Relaxed point defects in Hf3Ge (I-4)

Each is one defect in a periodic cell, named by the atoms that it adds and removes. Nearby atoms may have rearranged, and its site needn't be the most stable one. Unless it was free, the lattice is the bulk crystal's, which may come from another functional.

One Hf vacancy (Ge12Hf35), relaxed in PBEsol:
47
Lattice="0 10.8545 0 5.4272 -5.4272 8.0603 21.709 0 16.1206" pbc="T T T"
Hf 0.888 1.144 1.214
Ge 3.165 0.5 2.589
Hf 4.58 4.284 3.866
Hf 3.085 7.432 4.008
Hf 3.875 0.342 5.242
Hf 6.931 10.561 5.258
Ge 4.988 -2.206 5.518
Ge 5.825 2.261 5.499
Hf 8.525 1.979 6.71
Hf 7.397 7.757 6.712
Hf 6.595 4.539 6.864
Ge 7.649 -0.431 7.911
Hf 9.326 5.755 7.98
Hf 5.741 1.537 8.159
Ge 10.421 3.21 8.22
Hf 8.869 -2.36 9.423
Hf 7.76 3.494 9.418
Hf 9.684 0.873 9.518
Hf 12.043 9.97 9.519
Ge 13.081 4.979 10.586
Hf 11.186 6.949 10.844
Hf 10.526 3.938 10.852
Hf 11.763 1.182 11.964
Hf 13.219 -1.986 12.088
Hf 14.303 3.077 12.09
Hf 15.032 6.294 12.231
Ge 14.083 0.385 13.299
Hf 16.081 -1.579 13.513
Hf 16.593 1.526 13.529
Hf 15.384 4.259 14.646
Hf 18.609 3.494 14.757
Hf 17.11 6.545 14.79
Hf 19.709 8.529 14.755
Hf 17.821 -0.302 15.987
Ge 19.494 5.863 15.964
Hf 21.394 3.894 16.246
Ge 16.717 2.242 16.264
Hf 20.802 -1.174 17.289
Hf 18.269 -3.085 17.456
Hf 19.373 1.967 17.47
Hf 23.231 5.129 18.718
Hf 20.225 5.717 18.702
Ge 22.128 -3.187 18.942
Ge 21.344 3.144 18.95
Hf 22.843 -0.928 20.312
Ge 23.993 5.042 21.344
Hf 25.996 -4.504 22.989

One Ge vacancy (Ge11Hf36), relaxed in PBEsol:
47
Lattice="0 10.8545 0 5.4272 -5.4272 8.0603 21.709 0 16.1206" pbc="T T T"
Hf 0.97 1.166 1.214
Hf 4.53 4.231 3.858
Hf 3.082 7.414 4.036
Hf 3.893 0.282 5.225
Hf 6.932 10.56 5.245
Ge 5.013 -2.253 5.531
Ge 5.849 2.242 5.53
Hf 8.518 1.988 6.721
Hf 7.405 7.771 6.725
Hf 6.614 4.515 6.907
Ge 7.649 -0.403 7.897
Hf 9.311 5.76 7.968
Hf 5.746 1.55 8.188
Ge 10.433 3.206 8.204
Hf 8.911 -2.287 9.368
Hf 7.767 3.513 9.459
Hf 12.025 9.974 9.537
Hf 9.675 0.917 9.551
Ge 13.083 5.006 10.597
Hf 10.516 3.935 10.863
Hf 11.079 6.909 10.852
Hf 11.752 1.175 11.937
Hf 13.186 -1.998 12.086
Hf 14.291 3.081 12.085
Hf 15.113 6.317 12.222
Ge 14.04 0.405 13.284
Hf 15.988 -1.53 13.544
Hf 16.578 1.519 13.56
Hf 15.372 4.261 14.621
Hf 17.204 6.605 14.59
Hf 18.639 3.442 14.779
Hf 19.733 8.517 14.754
Hf 17.815 -0.303 16.003
Ge 19.489 5.864 15.956
Hf 21.4 3.9 16.238
Ge 16.713 2.238 16.273
Hf 20.807 -1.144 17.332
Hf 18.249 -3.079 17.455
Hf 19.356 1.978 17.471
Hf 23.233 5.112 18.696
Hf 20.182 5.723 18.687
Ge 22.121 -3.204 18.962
Ge 21.287 3.186 18.951
Hf 23.711 2.288 20.062
Hf 22.836 -0.959 20.342
Ge 23.95 4.998 21.335
Hf 25.982 -4.525 23.011
